Relaxed crystal structures

LuWN2 (Pnma), relaxed in r2SCAN:
{"group": "Pnma", "cell": {"a": 5.64, "b": 3.14, "c": 10.402}, "sites": [["Lu", "4c", 0.0794, 0.25, 0.1464], ["W", "4c", 0.4336, 0.25, 0.9061], ["N", "4c", 0.1643, 0.25, 0.7521], ["N", "4c", 0.2685, 0.25, 0.4948]]}

LuWN2 (P63/mmc), relaxed in r2SCAN:
{"group": "P6_3/mmc", "cell": {"a": 3.028, "c": 11.329}, "sites": [["Lu", "2a", 0, 0, 0], ["W", "2d", "1/3", "2/3", 0.75], ["N", "4f", "1/3", "2/3", 0.1389]]}
